Relaxed structures from a DFT study of these cases:
- an O vacancy with 2 Al in place of 2 Hf beside it near the interface of amorphous HfO2 on amorphous In2O3
- an O vacancy near the interface of amorphous HfO2 on amorphous In2O3

They can include metastable forms and reference structures, such as a clean host or a free molecule. Learned potentials proposed many of the starting structures, and made any amorphous part.

A periodic cell (Al2Hf38In52O157, charge +1, net moment 1 μB), relaxed in r2SCAN:
249
Lattice="11 0 0 0 11 0 0 0 26.2338" pbc="T T T"
O 10.895 9.5 0.011
Hf 7.731 8.158 0.213
O 5.855 9.479 0.25
Hf 5.593 5.49 0.334
O 9.537 7.164 0.258
O 0.03 4.579 0.383
O 3.911 6.468 0.531
In 9.866 0.256 0.61
O 1.087 0.833 0.569
In 1.828 5.719 0.55
O 7.757 0.884 0.729
O 2.744 3.692 0.991
O 2.815 9.664 1.121
In 5.755 0.347 1.388
In 0.787 2.929 1.427
In 4.358 8.299 1.443
O 3.798 1.269 1.588
O 6.519 7.201 1.662
O 8.664 9.338 1.686
O 9.928 1.997 1.883
In 10.707 8.325 1.909
In 7.947 2.855 2.039
O 5.587 4.608 2.107
O 1.486 7.233 2.083
In 2.143 0.142 2.456
O 6.112 2.02 2.639
In 4.197 3.059 2.7
O 1.003 4.74 2.906
O 8.268 4.701 3.046
O 0.203 10.187 3.07
O 5.64 10.152 3.223
O 1.389 1.942 3.296
O 4.241 7.49 3.413
In 7.488 9.129 3.353
In 6.517 5.905 3.464
In 10.157 5.343 3.651
In 2.352 6.421 3.788
O 9.995 7.47 3.771
In 10.304 1.4 3.902
O 8.256 1.938 4.081
O 3.497 4.477 4.181
O 7.125 7.542 4.545
O 2.678 10.526 4.508
In 6.343 0.913 4.567
O 4.361 1.944 4.653
In 1.564 3.595 4.672
O 10.421 3.39 4.768
In 4.218 9.007 4.889
In 0.77 9.559 5.036
O 7.851 10.371 4.993
O 2.215 8.02 5.298
O 6.416 4.944 5.422
In 8.298 3.526 5.503
O 1.23 5.573 5.563
O 10.692 0.437 5.693
O 9.202 5.466 5.683
In 8.919 7.496 5.708
In 4.799 3.655 5.817
In 3.201 0.827 6.143
O 6.71 2.302 6.249
O 5.084 10.621 6.23
O 1.848 2.549 6.452
O 10.339 8.873 6.495
O 4.577 7.856 6.685
In 8.954 10.536 6.692
In 10.711 4.925 7.039
In 2.581 6.694 7.004
In 5.991 6.284 7.136
O 4.141 5.146 7.205
O 7.516 7.861 7.235
O 9.601 3.063 7.405
In 0.318 1.562 7.501
O 4.215 2.278 7.475
O 1.885 10.879 7.61
In 5.995 1.315 7.928
In 5.68 9.271 7.926
O 1.522 5.012 8.137
O 7.396 10.704 8.225
O 10.005 6.462 8.322
O 10.121 0.077 8.384
In 2.912 3.565 8.467
O 7.251 5.142 8.6
O 1.672 7.656 8.615
In 0.347 9.227 8.552
O 4.691 10.919 9.113
In 8.184 7.16 9.16
O 5.902 7.645 9.227
O 1.45 2.153 9.327
In 8.647 3.442 9.307
In 2.618 0.369 9.632
O 6.626 2.363 9.63
In 0.615 6.029 9.724
O 9.522 8.826 9.734
O 10.397 4.297 9.929
In 8.724 10.81 10.009
O 4.041 4.195 10.065
In 6.031 4.464 10.18
O 1.264 9.998 10.378
O 9.306 1.782 10.633
In 5.484 0.777 10.952
In 0.312 2.837 11.076
O 3.549 1.405 11.284
O 7.802 4.252 11.316
O 7.857 7.28 11.306
In 5.496 7.949 11.308
O 6.358 9.854 11.256
O 1.599 4.691 11.442
O 3.439 7.362 11.419
O 0.408 7.107 11.476
In 3.572 5.325 11.766
O 5.664 5.88 11.756
In 1.881 8.627 11.811
In 9.629 8.217 11.87
O 8.934 10.255 12.065
In 8.269 2.565 12.421
O 6.688 1.219 12.519
O 0.864 1.481 12.686
In 7.667 5.78 12.801
O 10.202 3.675 12.86
O 3.152 9.833 12.943
In 0.321 5.448 13.032
In 3.002 2.36 13.07
O 4.366 3.98 13.233
O 0.165 9.002 13.282
In 7.051 10.24 13.269
In 10.431 10.948 13.333
O 9.561 6.707 13.488
O 5.213 8.787 13.556
O 9.243 1.542 14.007
O 1.633 3.74 14.022
O 7.233 3.499 14.192
Hf 0.13 2.614 14.549
O 6.573 6.042 14.566
O 8.705 9.239 14.638
O 3.69 1.185 14.664
In 2.314 10.527 14.69
O 0.985 6.331 14.846
Hf 5.445 4.293 14.914
O 6.91 0.353 15.149
O 0.529 0.551 15.13
Hf 10.512 7.975 15.119
Al 4.67 8.403 15.224
Hf 7.991 2.19 15.613
O 9.7 3.6 15.639
O 1.303 8.875 15.575
Al 2.418 5.709 15.79
O 3.519 4.259 15.865
O 3.475 7.213 15.929
O 6.254 8.454 15.944
O 3.877 9.812 16.028
Hf 4.965 0.706 16.208
O 9.246 6.484 16.24
O 5.89 2.642 16.256
Hf 7.203 6.822 16.477
Hf 8.123 10.038 16.463
O 9.197 0.801 16.564
O 0.957 2.526 16.557
O 5.79 5.341 16.762
O 10.074 9.258 16.809
Hf 9.438 4.712 17.275
Hf 2.299 8.584 17.284
Hf 0.166 0.848 17.368
O 1.781 5.232 17.379
O 8.072 3.2 17.476
O 6.285 10.755 17.481
O 3.703 1.227 17.624
Hf 2.592 3.29 17.586
O 7.9 8.357 17.773
O 1.543 10.425 17.806
Hf 6.323 3.991 18.079
O 0.733 7.566 18.074
O 7.726 5.608 18.276
O 4.426 3.513 18.505
O 10.667 4.486 18.761
Hf 9.966 8.645 18.802
O 8.548 10.384 18.774
O 1.538 1.721 18.904
O 10.117 1.602 19.001
O 3.243 9.08 19.064
Hf 6.623 9.69 19.108
Hf 2.97 0.194 19.337
O 5.881 7.851 19.321
Hf 1.249 5.897 19.354
O 2.164 3.952 19.581
O 3.185 6.337 19.574
O 9.09 7.242 19.908
O 4.992 10.687 19.933
Hf 0.28 2.961 20.107
O 6.151 4.497 20.106
Hf 7.18 6.443 20.233
O 10.543 9.95 20.227
Hf 8.99 0.617 20.397
Hf 4.115 3.685 20.498
Hf 4.068 7.759 20.475
O 7.234 1.823 20.556
O 0.525 7.48 20.601
O 3.722 1.721 20.726
O 7.248 10.257 21.027
O 0.325 4.947 21.158
O 1.978 10.773 21.167
O 9.624 2.499 21.315
O 8.472 5.147 21.271
Hf 5.671 0.787 21.531
O 5.502 6.73 21.488
Hf 0.877 9.14 21.72
Hf 7.478 3.508 21.82
Hf 9.937 6.552 21.829
O 1.145 2.5 21.954
O 3.228 4.723 21.957
O 7.832 7.597 21.997
O 2.809 8.114 22.008
O 5.402 2.86 22.138
O 9.355 0.142 22.351
O 10.04 8.548 22.627
O 4.284 10.962 22.723
Hf 2.499 1.083 22.807
Hf 8.082 9.578 22.872
Hf 1.349 4.465 22.997
O 6.481 4.817 23.161
O 0.696 6.491 23.169
Hf 10.257 1.803 23.265
Hf 6.492 6.834 23.38
O 6.814 0.343 23.486
O 8.234 2.793 23.498
Hf 4.466 4.408 23.6
O 6.185 8.864 23.614
O 0.835 0.615 23.777
O 3.027 2.83 23.806
O 1.183 9.061 23.81
O 9.264 6.294 23.891
O 4.575 6.454 23.939
O 10.782 3.674 23.972
Hf 2.645 7.332 23.975
O 2.524 5.245 24.485
Hf 5.049 10.32 24.526
Hf 10.497 7.894 24.678
O 8.601 9.027 24.793
O 3.152 0.437 24.865
O 3.556 8.925 24.892
O 9.387 1.133 24.999
Hf 7.461 1.786 25.093
In 9.436 4.758 25.321
O 6.898 6.576 25.417
O 5.009 3.9 25.495
O 5.514 1.138 25.574
O 1.312 7.394 25.589
Hf 1.819 10.079 25.573
In 3.568 2.25 25.872
O 7.87 3.606 26.177

A periodic cell (Al2Hf38In52O157, charge +2), relaxed in r2SCAN:
249
Lattice="11 0 0 0 11 0 0 0 26.2338" pbc="T T T"
O 10.879 9.501 0.016
O 9.52 7.149 0.245
Hf 7.714 8.156 0.22
Hf 5.609 5.471 0.323
O 5.842 9.47 0.259
O 0.005 4.574 0.412
O 3.911 6.435 0.513
In 9.841 0.254 0.599
O 1.085 0.828 0.561
In 1.819 5.699 0.566
O 7.745 0.885 0.721
O 2.741 3.68 0.983
O 2.806 9.668 1.126
In 5.754 0.336 1.395
In 0.789 2.91 1.413
In 4.331 8.275 1.394
O 3.805 1.266 1.592
O 6.53 7.169 1.643
O 8.672 9.337 1.682
O 9.932 1.981 1.881
In 10.73 8.33 1.901
In 7.955 2.849 2.034
O 5.607 4.589 2.096
O 1.513 7.242 2.076
In 2.158 0.146 2.464
O 6.13 2.006 2.644
In 4.22 3.052 2.7
O 1.046 4.745 2.896
O 8.287 4.686 3.052
O 0.23 10.182 3.08
O 1.403 1.942 3.288
O 5.666 10.158 3.253
In 6.533 5.905 3.442
O 4.27 7.481 3.37
In 7.515 9.143 3.36
In 10.185 5.324 3.612
O 10.029 7.448 3.738
In 2.386 6.419 3.772
In 10.327 1.388 3.9
O 8.287 1.935 4.078
O 3.536 4.476 4.179
O 7.162 7.536 4.526
O 2.725 10.532 4.508
In 6.387 0.919 4.572
O 4.396 1.948 4.657
In 1.605 3.589 4.658
O 10.462 3.388 4.757
In 4.266 9.008 4.834
In 0.83 9.557 5.034
O 7.908 10.37 5.002
O 2.27 8.015 5.281
O 6.454 4.948 5.399
In 8.337 3.54 5.48
O 1.294 5.566 5.559
O 10.749 0.439 5.694
O 9.251 5.469 5.67
In 8.983 7.5 5.654
In 4.843 3.658 5.815
In 3.262 0.825 6.142
O 6.757 2.323 6.244
O 5.157 10.644 6.216
O 1.909 2.548 6.446
O 10.415 8.854 6.484
O 4.652 7.862 6.614
In 9.034 10.505 6.689
In 10.774 4.928 7.007
In 2.65 6.68 6.979
In 6.06 6.299 7.084
O 4.209 5.15 7.217
O 7.606 7.891 7.193
O 9.677 3.067 7.406
In 0.378 1.574 7.487
O 4.275 2.267 7.477
O 1.961 10.858 7.617
In 5.768 9.29 7.826
In 6.071 1.321 7.922
O 1.572 4.992 8.134
O 7.491 10.71 8.242
O 10.091 6.45 8.312
O 10.243 0.056 8.367
In 2.951 3.541 8.446
O 7.31 5.155 8.565
O 1.761 7.627 8.603
In 0.463 9.208 8.556
In 8.278 7.158 9.094
O 5.958 7.647 9.101
O 4.782 10.917 9.106
O 1.5 2.126 9.338
In 8.72 3.471 9.291
In 2.678 0.34 9.624
O 6.719 2.369 9.602
In 0.687 6.021 9.722
O 9.623 8.827 9.709
O 10.446 4.319 9.976
In 8.885 10.856 9.966
O 4.082 4.088 10.076
In 6.072 4.415 10.105
O 1.403 9.926 10.438
O 9.39 1.805 10.628
In 5.498 0.739 10.953
In 0.352 2.815 11.082
In 5.54 7.848 11.115
O 7.872 7.313 11.216
O 7.835 4.266 11.289
O 3.545 1.256 11.366
O 3.49 7.336 11.393
O 1.637 4.65 11.462
O 0.472 7.081 11.496
O 6.009 9.77 11.564
In 3.603 5.286 11.727
O 5.689 5.834 11.674
In 9.683 8.206 11.82
In 1.953 8.589 11.934
O 8.922 10.227 12
O 6.794 1.193 12.415
In 8.303 2.598 12.411
O 0.85 1.446 12.737
In 7.66 5.816 12.728
O 10.203 3.668 12.871
In 0.314 5.441 13.019
In 2.955 2.349 13.069
O 4.343 3.94 13.206
O 0.175 9.011 13.287
In 7.137 10.275 13.278
O 9.524 6.73 13.44
In 10.352 10.91 13.396
O 3.126 9.116 13.595
O 9.217 1.539 14.021
O 1.604 3.743 14.041
O 5.769 8.609 13.978
O 7.187 3.426 14.189
O 6.532 5.967 14.483
O 3.66 1.087 14.595
Hf 0.094 2.621 14.567
O 8.773 9.351 14.634
In 2.188 10.546 14.745
Hf 5.403 4.245 14.886
O 0.898 6.318 14.865
Al 4.187 8.491 14.914
O 6.902 0.356 15.141
Hf 10.452 7.947 15.145
O 0.453 0.562 15.191
O 6.093 8.477 15.45
Hf 7.948 2.184 15.626
O 9.652 3.592 15.66
O 1.153 8.913 15.702
Al 2.345 5.684 15.787
O 3.47 4.242 15.856
O 3.356 7.208 15.899
O 3.796 9.81 16.116
Hf 4.912 0.693 16.219
O 5.829 2.628 16.25
O 9.105 6.447 16.166
Hf 7.096 6.791 16.34
Hf 8.116 10.073 16.492
O 9.194 0.801 16.617
O 0.934 2.556 16.564
O 5.714 5.335 16.71
O 9.865 8.988 16.916
Hf 9.359 4.728 17.279
Hf 2.298 8.595 17.312
Hf 0.145 0.912 17.422
O 1.749 5.216 17.39
O 8.01 3.21 17.486
O 7.268 8.431 17.466
O 6.289 10.888 17.485
O 3.596 1.218 17.585
Hf 2.566 3.294 17.591
O 1.378 10.377 17.934
Hf 6.266 4.012 18.066
O 0.775 7.525 18.093
O 7.641 5.653 18.223
O 4.394 3.485 18.515
O 10.61 4.512 18.757
O 8.538 10.225 18.785
O 1.486 1.74 18.93
O 10.05 1.623 19.017
Hf 10.168 8.675 18.951
O 3.215 9.096 19.107
Hf 6.546 9.722 19.086
Hf 2.92 0.21 19.372
Hf 1.233 5.887 19.351
O 5.822 7.915 19.445
O 2.127 3.96 19.588
O 3.166 6.333 19.584
O 8.992 7.359 19.802
O 4.955 10.776 19.895
Hf 0.222 2.992 20.12
O 6.119 4.521 20.084
Hf 7.131 6.473 20.218
O 10.545 10.061 20.345
Hf 8.938 0.605 20.406
Hf 4.082 3.708 20.506
Hf 4.025 7.747 20.523
O 7.203 1.846 20.553
O 0.433 7.572 20.562
O 3.658 1.749 20.757
O 7.199 10.283 21.016
O 0.288 4.994 21.148
O 8.451 5.187 21.231
O 1.98 10.776 21.193
O 9.578 2.522 21.319
Hf 5.638 0.819 21.526
O 5.46 6.689 21.51
Hf 7.463 3.533 21.807
Hf 9.887 6.595 21.839
Hf 0.87 9.18 21.799
O 1.101 2.536 21.958
O 3.19 4.742 21.96
O 7.809 7.608 21.983
O 2.756 8.117 22.041
O 5.376 2.889 22.12
O 9.27 0.187 22.368
O 10.005 8.582 22.647
O 4.263 10.973 22.718
Hf 2.481 1.117 22.807
Hf 8.035 9.602 22.882
Hf 1.311 4.495 22.994
O 0.663 6.528 23.149
O 6.47 4.824 23.161
Hf 10.225 1.831 23.263
Hf 6.472 6.838 23.377
O 6.778 0.352 23.497
O 8.196 2.802 23.489
Hf 4.444 4.424 23.596
O 6.149 8.871 23.599
O 0.798 0.612 23.729
O 3.012 2.846 23.807
O 9.239 6.305 23.873
O 1.162 9.068 23.856
O 10.748 3.704 23.977
O 4.554 6.461 23.953
Hf 2.623 7.334 24.013
O 2.491 5.252 24.484
Hf 5.026 10.333 24.52
Hf 10.47 7.905 24.69
O 8.569 9.038 24.798
O 3.126 0.45 24.853
O 3.539 8.929 24.92
O 9.371 1.167 25.005
Hf 7.438 1.805 25.093
In 9.418 4.792 25.344
O 6.892 6.58 25.403
O 5.009 3.89 25.476
O 5.497 1.133 25.583
O 1.274 7.364 25.6
Hf 1.807 10.102 25.596
In 3.571 2.253 25.87
O 7.845 3.628 26.183

A periodic cell (Al2Hf38In52O157, charge +2), relaxed in r2SCAN:
249
Lattice="11 0 0 0 11 0 0 0 26.2338" pbc="T T T"
O 10.883 9.498 0.015
Hf 7.718 8.138 0.223
Hf 5.633 5.455 0.327
O 9.524 7.147 0.254
O 5.832 9.453 0.274
O 10.996 4.57 0.421
O 3.924 6.409 0.509
In 9.833 0.244 0.605
O 1.08 0.834 0.558
In 1.821 5.686 0.563
O 7.74 0.881 0.723
O 2.738 3.675 0.985
O 2.789 9.68 1.113
In 5.752 0.328 1.4
In 0.785 2.903 1.404
In 4.288 8.267 1.357
O 3.807 1.268 1.595
O 6.563 7.128 1.631
O 8.681 9.345 1.672
O 9.931 1.979 1.878
In 10.748 8.333 1.893
In 7.954 2.848 2.035
O 5.617 4.581 2.106
O 1.542 7.254 2.062
In 2.155 0.155 2.454
O 6.132 2.003 2.644
In 4.222 3.056 2.699
O 1.052 4.766 2.896
O 8.277 4.664 3.115
O 0.235 10.19 3.084
O 1.407 1.955 3.286
O 4.288 7.488 3.345
O 5.687 10.168 3.264
In 6.519 5.926 3.448
In 7.543 9.164 3.36
In 10.189 5.338 3.609
O 10.038 7.459 3.729
In 2.398 6.429 3.767
In 10.336 1.395 3.899
O 8.297 1.927 4.073
O 3.54 4.495 4.177
O 7.177 7.556 4.519
O 2.745 10.545 4.496
In 6.399 0.928 4.566
O 4.403 1.974 4.653
In 1.607 3.606 4.655
O 10.465 3.401 4.751
In 4.288 9.022 4.806
In 0.853 9.578 5.037
O 7.934 10.373 5.011
O 2.287 8.027 5.268
In 8.34 3.576 5.434
O 6.447 4.986 5.408
O 1.304 5.581 5.57
In 8.994 7.524 5.649
O 10.777 0.463 5.698
O 9.266 5.493 5.678
In 4.845 3.682 5.813
In 3.281 0.847 6.125
O 6.768 2.365 6.217
O 5.194 10.677 6.187
O 1.933 2.579 6.446
O 10.433 8.873 6.484
O 4.67 7.882 6.588
In 9.066 10.537 6.692
In 10.784 4.955 7.02
In 2.658 6.702 6.976
In 6.064 6.314 7.099
O 4.212 5.166 7.233
O 7.619 7.909 7.195
O 9.703 3.091 7.42
In 0.401 1.61 7.491
O 4.295 2.284 7.48
O 1.988 10.88 7.586
In 5.813 9.304 7.782
In 6.104 1.336 7.877
O 1.582 5.019 8.156
O 7.533 10.743 8.241
O 10.102 6.489 8.316
O 10.28 0.083 8.371
In 2.97 3.566 8.446
O 7.314 5.167 8.587
O 1.774 7.656 8.602
In 0.461 9.223 8.551
O 4.834 10.894 9.039
In 8.284 7.177 9.1
O 5.948 7.654 9.07
O 1.532 2.149 9.344
In 8.742 3.5 9.302
In 2.723 0.343 9.567
O 6.745 2.373 9.581
In 0.696 6.063 9.733
O 9.619 8.864 9.72
O 10.455 4.368 9.992
In 8.947 10.906 9.987
O 4.075 4.085 10.114
In 6.069 4.413 10.118
O 1.411 9.973 10.404
O 9.438 1.853 10.654
In 5.608 0.717 10.851
In 0.407 2.895 11.095
In 5.51 7.854 11.071
O 7.832 7.336 11.205
O 3.659 1.205 11.264
O 7.822 4.288 11.312
O 3.461 7.361 11.373
O 1.622 4.721 11.534
O 0.424 7.132 11.495
O 5.948 9.762 11.593
In 3.586 5.317 11.749
O 5.661 5.849 11.684
In 9.631 8.256 11.83
In 1.913 8.628 11.899
O 8.871 10.274 12.025
O 6.781 1.232 12.406
In 8.324 2.628 12.427
O 1.119 1.768 12.811
In 7.602 5.848 12.752
O 10.232 3.719 12.888
In 3.154 2.255 12.968
In 0.25 5.544 13.054
O 4.291 3.952 13.243
O 0.144 9.048 13.286
In 7.042 10.303 13.286
O 9.44 6.786 13.439
O 3.095 9.145 13.538
In 10.144 10.813 13.661
O 9.265 1.619 14.026
O 5.734 8.657 14.142
O 7.182 3.435 14.218
O 1.501 4.206 14.386
O 6.465 5.98 14.516
O 3.716 1.051 14.576
Hf 0.18 2.721 14.562
O 8.747 9.416 14.621
In 2.186 10.569 14.728
Hf 5.384 4.227 14.946
O 0.774 6.492 14.914
Al 4.071 8.433 14.853
O 6.898 0.373 15.148
O 0.465 0.611 15.144
Hf 10.428 7.957 15.175
O 6.253 8.547 15.545
Hf 7.97 2.192 15.647
Al 2.19 5.485 15.629
O 9.677 3.583 15.69
O 1.128 8.995 15.708
O 3.279 7.105 15.769
O 3.519 4.128 15.922
O 3.784 9.74 16.089
Hf 4.919 0.653 16.23
O 9.059 6.442 16.174
O 5.853 2.59 16.286
Hf 7.067 6.775 16.385
Hf 8.056 10.045 16.513
O 9.19 0.759 16.594
O 0.976 2.504 16.567
O 5.709 5.294 16.757
O 9.835 8.994 16.92
Hf 9.358 4.73 17.291
O 1.704 5.151 17.332
Hf 2.271 8.531 17.267
Hf 0.14 0.883 17.424
O 8.031 3.194 17.506
O 7.305 8.394 17.542
O 6.271 10.842 17.504
O 3.582 1.155 17.579
Hf 2.588 3.262 17.597
O 1.341 10.331 17.96
Hf 6.276 3.966 18.101
O 0.732 7.484 18.051
O 7.637 5.623 18.258
O 4.415 3.4 18.55
O 10.598 4.482 18.769
O 8.523 10.226 18.797
O 1.481 1.7 18.946
Hf 10.155 8.661 18.95
O 10.045 1.599 19.011
O 3.197 9.056 19.063
Hf 6.54 9.69 19.119
Hf 1.222 5.852 19.308
Hf 2.898 0.161 19.367
O 5.806 7.884 19.446
O 3.151 6.312 19.536
O 2.13 3.938 19.584
O 8.989 7.343 19.82
O 4.935 10.727 19.915
Hf 0.224 2.963 20.119
O 6.111 4.496 20.112
Hf 7.123 6.45 20.23
Hf 8.936 0.588 20.412
O 10.531 10.038 20.354
Hf 4.079 3.664 20.522
O 0.436 7.549 20.534
Hf 4.002 7.718 20.496
O 7.194 1.826 20.557
O 3.649 1.709 20.778
O 7.192 10.264 21.034
O 0.29 4.971 21.142
O 8.449 5.164 21.238
O 1.973 10.743 21.2
O 9.579 2.496 21.321
Hf 5.629 0.791 21.534
O 5.44 6.677 21.508
Hf 7.455 3.515 21.815
Hf 9.89 6.571 21.829
Hf 0.864 9.145 21.789
O 1.1 2.511 21.961
O 3.19 4.729 21.958
O 7.799 7.588 21.992
O 2.754 8.095 22.03
O 5.372 2.859 22.137
O 9.27 0.169 22.379
O 10.002 8.555 22.64
O 4.26 10.944 22.728
Hf 2.484 1.096 22.805
Hf 8.039 9.581 22.89
Hf 1.313 4.479 22.984
O 0.677 6.518 23.128
O 6.459 4.812 23.159
Hf 10.228 1.811 23.268
Hf 6.446 6.831 23.371
O 6.778 0.342 23.508
O 8.202 2.801 23.5
Hf 4.437 4.41 23.602
O 6.151 8.862 23.615
O 0.805 0.6 23.754
O 3.01 2.831 23.804
O 1.156 9.053 23.85
O 9.263 6.284 23.877
O 10.757 3.684 23.979
O 4.538 6.451 23.951
Hf 2.614 7.319 24.005
O 2.485 5.235 24.483
Hf 5.025 10.32 24.531
Hf 10.467 7.887 24.688
O 8.578 9.026 24.8
O 3.134 0.446 24.854
O 3.528 8.917 24.926
O 9.368 1.158 25.011
Hf 7.433 1.792 25.093
In 9.42 4.764 25.333
O 6.894 6.572 25.389
O 5.011 3.877 25.48
O 5.496 1.12 25.59
O 1.265 7.339 25.594
Hf 1.794 10.112 25.573
In 3.571 2.248 25.871
O 7.834 3.631 26.193

A periodic cell (Al2Hf38In52O157, charge +2), relaxed in r2SCAN:
249
Lattice="11 0 0 0 11 0 0 0 26.2338" pbc="T T T"
O 10.896 9.489 0.013
Hf 7.733 8.155 0.201
O 5.863 9.477 0.249
Hf 5.613 5.471 0.338
O 9.539 7.159 0.263
O 0.04 4.564 0.38
In 1.865 5.679 0.467
O 3.931 6.454 0.538
In 9.855 0.242 0.613
O 1.082 0.811 0.583
O 7.751 0.89 0.732
O 2.735 3.673 0.998
O 2.789 9.602 1.156
In 5.755 0.34 1.387
In 0.776 2.9 1.415
In 4.395 8.288 1.447
O 3.788 1.247 1.589
O 6.519 7.199 1.665
O 8.657 9.341 1.679
O 9.915 1.986 1.893
In 10.688 8.31 1.9
In 7.934 2.853 2.045
O 5.58 4.59 2.115
O 1.438 7.125 2.073
In 2.134 0.124 2.467
O 6.104 2.002 2.655
In 4.187 3.04 2.701
O 0.957 4.735 2.924
O 8.239 4.694 3.076
O 0.2 10.157 3.063
O 5.616 10.129 3.213
O 1.375 1.94 3.297
In 7.475 9.124 3.342
O 4.239 7.47 3.421
In 6.479 5.908 3.474
In 10.119 5.355 3.67
In 2.366 6.4 3.796
O 9.98 7.477 3.775
In 10.285 1.397 3.91
O 8.242 1.946 4.098
O 3.469 4.466 4.172
O 7.104 7.545 4.544
O 2.65 10.514 4.52
In 6.315 0.9 4.579
O 4.328 1.94 4.655
In 1.551 3.578 4.683
O 10.41 3.393 4.773
In 4.204 9.002 4.894
In 0.738 9.537 5.037
O 7.832 10.37 4.98
O 2.196 8.003 5.284
O 6.388 4.945 5.431
In 8.255 3.54 5.504
O 1.218 5.557 5.565
O 10.668 0.421 5.692
O 9.187 5.468 5.699
In 8.878 7.497 5.715
In 4.777 3.645 5.823
In 3.168 0.817 6.153
O 5.053 10.617 6.226
O 6.676 2.303 6.252
O 1.811 2.54 6.462
O 10.304 8.861 6.506
O 4.545 7.855 6.704
In 8.917 10.534 6.693
In 10.702 4.903 7.036
In 2.561 6.693 7.004
O 4.109 5.14 7.194
In 5.956 6.274 7.156
O 7.481 7.838 7.25
O 9.577 3.064 7.409
In 0.283 1.544 7.515
O 4.181 2.276 7.479
O 1.844 10.882 7.622
In 5.958 1.307 7.929
In 5.635 9.266 7.959
O 1.498 5.009 8.146
O 7.345 10.694 8.201
O 10.053 0.081 8.396
O 9.968 6.406 8.364
In 2.891 3.561 8.484
O 7.226 5.137 8.614
O 1.615 7.657 8.593
In 0.306 9.255 8.56
O 4.646 10.912 9.115
In 8.136 7.158 9.182
O 1.416 2.157 9.333
In 8.615 3.425 9.312
O 5.872 7.645 9.266
O 6.592 2.358 9.634
In 2.59 0.369 9.656
In 0.619 6.039 9.736
O 9.483 8.809 9.735
O 10.371 4.311 9.928
O 4.016 4.278 10.046
In 8.62 10.771 10.034
In 6.012 4.463 10.203
O 1.212 10.006 10.361
O 9.277 1.771 10.634
In 5.478 0.78 10.952
In 0.293 2.84 11.075
O 6.472 9.907 11.137
O 3.565 1.499 11.22
O 7.793 4.239 11.32
O 7.839 7.282 11.329
O 1.587 4.697 11.444
In 5.533 7.987 11.368
O 0.411 7.119 11.477
O 3.452 7.408 11.531
In 3.566 5.359 11.782
O 5.664 5.883 11.77
In 1.858 8.669 11.829
In 9.621 8.212 11.878
O 8.951 10.255 12.093
In 8.255 2.547 12.423
O 6.661 1.209 12.549
O 0.883 1.515 12.682
O 10.218 3.684 12.845
In 7.669 5.769 12.816
O 2.996 10.043 12.828
In 0.318 5.471 13.036
In 3.026 2.349 13.055
O 4.371 3.991 13.224
O 0.132 8.983 13.294
In 7.075 10.223 13.269
In 10.473 10.955 13.315
O 9.555 6.693 13.489
O 5.451 8.766 13.512
O 9.268 1.548 14
O 1.657 3.753 14.018
O 7.253 3.509 14.183
Hf 0.137 2.615 14.554
O 6.58 6.047 14.581
O 3.712 1.228 14.676
O 8.729 9.211 14.68
In 2.336 10.552 14.666
Hf 5.465 4.296 14.905
O 0.99 6.332 14.852
O 0.54 0.564 15.124
Hf 10.506 7.987 15.129
Al 4.752 8.41 15.133
O 6.942 0.357 15.162
Hf 8.008 2.189 15.612
O 9.713 3.613 15.626
O 1.31 8.893 15.559
O 3.519 4.257 15.82
Al 2.441 5.728 15.77
O 3.514 7.226 15.845
O 3.924 9.812 15.946
O 6.27 8.464 15.99
Hf 4.991 0.706 16.197
O 5.911 2.648 16.248
O 9.257 6.485 16.246
O 0.967 2.536 16.548
Hf 7.212 6.823 16.485
Hf 8.145 10.045 16.478
O 9.222 0.811 16.565
O 5.79 5.334 16.764
O 10.11 9.268 16.836
Hf 2.346 8.593 17.241
Hf 9.45 4.715 17.271
Hf 0.185 0.844 17.363
O 1.852 5.244 17.379
O 8.092 3.2 17.471
O 6.303 10.764 17.495
O 3.731 1.222 17.622
Hf 2.6 3.274 17.6
O 7.932 8.36 17.774
O 1.582 10.43 17.782
Hf 6.338 3.986 18.075
O 0.786 7.572 18.056
O 7.737 5.605 18.275
O 4.435 3.523 18.493
O 10.704 4.497 18.739
Hf 10.017 8.641 18.824
O 8.573 10.382 18.782
O 1.559 1.728 18.887
O 10.14 1.603 19.002
O 3.272 9.073 19.031
Hf 6.647 9.687 19.109
Hf 2.997 0.188 19.327
Hf 1.283 5.909 19.342
O 5.905 7.845 19.311
O 2.178 3.952 19.582
O 3.215 6.326 19.601
O 9.1 7.247 19.91
O 5.001 10.656 19.951
Hf 0.291 2.97 20.103
O 6.164 4.494 20.105
Hf 7.192 6.441 20.232
O 10.57 9.966 20.234
Hf 9.004 0.623 20.398
Hf 4.13 3.695 20.492
Hf 4.091 7.776 20.465
O 7.244 1.825 20.56
O 0.527 7.5 20.574
O 3.756 1.724 20.703
O 7.264 10.26 21.029
O 0.337 4.955 21.15
O 2.001 10.777 21.16
O 9.636 2.507 21.317
O 8.486 5.148 21.273
Hf 5.679 0.789 21.528
O 5.515 6.737 21.483
Hf 0.894 9.149 21.719
Hf 7.49 3.51 21.822
Hf 9.949 6.556 21.823
O 1.161 2.506 21.946
O 3.237 4.715 21.965
O 7.845 7.595 22.003
O 2.824 8.127 21.997
O 5.411 2.865 22.144
O 9.361 0.147 22.353
O 10.053 8.551 22.625
O 4.292 10.977 22.731
Hf 2.501 1.083 22.809
Hf 8.092 9.58 22.87
Hf 1.358 4.466 22.986
O 6.493 4.82 23.164
O 0.723 6.502 23.151
Hf 10.261 1.806 23.268
Hf 6.489 6.839 23.374
O 6.824 0.347 23.494
O 8.245 2.804 23.508
Hf 4.482 4.397 23.597
O 6.193 8.868 23.615
O 0.836 0.619 23.769
O 3.037 2.823 23.812
O 1.196 9.066 23.809
O 9.295 6.292 23.894
O 4.572 6.448 23.923
O 10.797 3.677 23.974
Hf 2.658 7.337 23.957
O 2.522 5.244 24.495
Hf 5.053 10.323 24.524
Hf 10.505 7.896 24.673
O 8.612 9.025 24.793
O 3.147 0.42 24.881
O 3.567 8.916 24.9
O 9.392 1.139 25.008
Hf 7.463 1.785 25.091
In 9.435 4.75 25.316
O 6.901 6.573 25.414
O 5.006 3.895 25.499
O 5.513 1.137 25.577
O 1.326 7.402 25.586
Hf 1.829 10.051 25.587
In 3.57 2.238 25.871
O 7.859 3.618 26.189
